Relaxed crystal structures

Ta4PtB4 (Immm), relaxed in PBE:
{"group": "Immm", "cell": {"a": 3.318, "b": 3.147, "c": 20.486}, "sites": [["Pt", "2a", 0, 0, 0], ["Ta", "4i", 0, 0, 0.4178], ["Ta", "4j", 0.5, 0, 0.2045], ["B", "4i", 0, 0, 0.1199], ["B", "4j", 0.5, 0, 0.3325]]}

Ta4PtB2 (Cmmm), relaxed in PBE:
{"group": "Cmmm", "cell": {"a": 3.15, "b": 18.717, "c": 3.336}, "sites": [["Pt", "2a", 0, 0, 0], ["Ta", "4j", 0, 0.4138, 0.5], ["Ta", "4i", 0, 0.1819, 0], ["B", "4j", 0, 0.2774, 0.5]]}

Ta3PtB4 (P-6m2), relaxed in PBE:
{"group": "P-6m2", "cell": {"a": 3.101, "c": 10.824}, "sites": [["Ta", "1a", 0, 0, 0], ["Ta", "2g", 0, 0, 0.2992], ["B", "2h", "1/3", "2/3", 0.1527], ["B", "2i", "2/3", "1/3", 0.1547], ["Pt", "1d", "1/3", "2/3", 0.5]]}

TaPtB (Cmcm), relaxed in PBE:
{"group": "Cmcm", "cell": {"a": 3.457, "b": 14.086, "c": 3.151}, "sites": [["Ta", "4c", 0, 0.4096, 0.25], ["Pt", "4c", 0, 0.1946, 0.25], ["B", "4c", 0, 0.0313, 0.25]]}

Ta4PtB4 (Pmmn), relaxed in PBE:
{"group": "Pmmn", "origin": 2, "cell": {"a": 3.324, "b": 3.17, "c": 20.231}, "sites": [["Pt", "2a", 0.25, 0.25, 0.0403], ["Ta", "2a", 0.25, 0.25, 0.8862], ["Ta", "2b", 0.25, 0.75, 0.7604], ["Ta", "2b", 0.25, 0.75, 0.3303], ["Ta", "2a", 0.25, 0.25, 0.4548], ["B", "2a", 0.25, 0.25, 0.1552], ["B", "2b", 0.25, 0.75, 0.2024], ["B", "2b", 0.25, 0.75, 0.633], ["B", "2a", 0.25, 0.25, 0.5816]]}

Ta5PtB2 (I4/mcm), relaxed in PBE:
{"group": "I4/mcm", "cell": {"a": 6.336, "c": 11.749}, "sites": [["Ta", "4c", 0, 0, 0], ["Ta", "16l", 0.1638, 0.6638, 0.1359], ["Pt", "4a", 0, 0, 0.25], ["B", "8h", 0.3759, 0.8759, 0]]}

Ta5PtB4 (Pmmn), relaxed in PBE:
{"group": "Pmmn", "origin": 2, "cell": {"a": 3.319, "b": 3.191, "c": 23.602}, "sites": [["Pt", "2a", 0.25, 0.25, 0.0361], ["Ta", "2a", 0.25, 0.25, 0.9072], ["Ta", "2a", 0.25, 0.25, 0.1702], ["Ta", "2b", 0.25, 0.75, 0.2776], ["Ta", "2b", 0.25, 0.75, 0.6456], ["Ta", "2a", 0.25, 0.25, 0.5384], ["B", "2a", 0.25, 0.25, 0.7981], ["B", "2b", 0.25, 0.75, 0.754], ["B", "2b", 0.25, 0.75, 0.3859], ["B", "2a", 0.25, 0.25, 0.43]]}

Ta5PtB3 (Cmcm), relaxed in PBE:
{"group": "Cmcm", "cell": {"a": 3.317, "b": 45.452, "c": 3.202}, "sites": [["Pt", "4c", 0, 0.7305, 0.25], ["Ta", "4c", 0, 0.7996, 0.25], ["Ta", "4c", 0, 0.6625, 0.25], ["Ta", "4c", 0, 0.8762, 0.25], ["Ta", "4c", 0, 0.0677, 0.25], ["Ta", "4c", 0, 0.4721, 0.25], ["B", "4c", 0, 0.6069, 0.25], ["B", "4c", 0, 0.4161, 0.25], ["B", "4c", 0, 0.0115, 0.25]]}
